Relaxed structures: Si0.28125Ge0.71875/Si0.71875Ge0.28125 on Si0.75Ge0.25(001)

Each layer is strained to the substrate's lattice, and an alloy is one quasirandom cell.

A superlattice of the two layers (Ge44Si52), relaxed in r2SCAN:
96
Lattice="7.7584 0 0 0 7.7584 0 0 0 33.4149" pbc="T T T"
Si 0.007 0.012 0.691
Ge 3.874 0.008 0.705
Ge 0.005 3.869 0.656
Si 3.873 3.873 0.66
Si 1.91 0.03 2.086
Si 5.849 -0.001 2.059
Ge 1.962 3.847 2.088
Ge 5.795 3.882 2.069
Si 1.938 1.913 3.481
Ge 5.82 1.906 3.479
Ge 1.912 5.846 3.482
Ge 5.848 5.854 3.492
Ge 0.029 1.93 4.903
Ge 3.85 1.921 4.901
Si 0.006 5.828 4.907
Ge 3.875 5.835 4.905
Ge 0.004 3.91 6.311
Ge 3.876 3.882 6.334
Ge 0.031 7.727 6.347
Ge 3.847 7.753 6.369
Ge 1.931 3.893 7.779
Ge 5.828 3.891 7.773
Si 1.939 7.742 7.777
Ge 5.818 7.746 7.772
Ge 1.936 1.906 9.171
Ge 5.822 1.934 9.196
Ge 1.94 5.852 9.226
Ge 5.818 5.824 9.251
Ge 0.005 1.896 10.631
Ge 3.873 1.952 10.634
Si 3.869 5.808 10.637
Si 0.009 5.857 10.633
Ge 0.01 3.904 11.989
Si 3.867 3.908 12.006
Si 0.004 7.731 12.052
Ge 3.875 7.728 12.062
Si 1.91 0.007 13.439
Ge 1.956 3.87 13.432
Ge 5.801 3.894 13.399
Si 5.848 7.743 13.418
Si 1.933 1.916 14.801
Ge 5.823 1.916 14.805
Ge 1.908 5.843 14.86
Ge 5.851 5.843 14.853
Ge 0.031 1.935 16.24
Ge 3.847 1.948 16.217
Ge 3.881 5.81 16.268
Si 7.757 5.823 16.289
Si 0.004 3.89 17.628
Si 3.875 3.865 17.64
Si 0.008 7.747 17.649
Ge 3.871 0.014 17.687
Si 1.906 0 19.049
Si 5.852 0.031 19.017
Si 5.822 3.848 18.974
Si 1.935 3.878 18.986
Si 5.83 1.95 20.376
Si 1.929 1.961 20.365
Si 1.933 5.797 20.365
Ge 5.825 5.81 20.365
Si 0.007 1.973 21.729
Si 3.873 1.967 21.71
Si 0.029 5.787 21.742
Si 3.851 5.792 21.723
Ge 0.041 0.003 23.102
Si 3.891 3.881 23.089
Si 7.747 3.878 23.104
Ge 3.84 7.757 23.088
Si 5.818 3.885 24.444
Ge 1.942 3.881 24.495
Si 1.947 7.757 24.544
Ge 5.814 7.754 24.495
Si 1.962 1.93 25.88
Ge 5.796 1.982 25.878
Si 1.938 5.83 25.903
Ge 5.822 5.777 25.902
Ge 0.031 1.946 27.283
Si 3.85 1.974 27.26
Si 0.026 5.813 27.287
Si 3.854 5.786 27.265
Ge 3.874 0.003 28.619
Si 3.86 3.878 28.646
Si 0.018 3.901 28.661
Si 0.006 7.736 28.653
Si 5.832 0.018 29.991
Si 1.938 3.884 30.025
Si 5.819 3.863 29.978
Si 1.926 7.755 30.018
Si 5.82 1.939 31.348
Si 1.938 1.934 31.364
Si 1.941 5.825 31.373
Ge 5.817 5.821 31.37
Si 7.755 1.911 32.704
Si 3.882 1.954 32.708
Si 0.028 5.848 32.739
Si 3.851 5.806 32.743
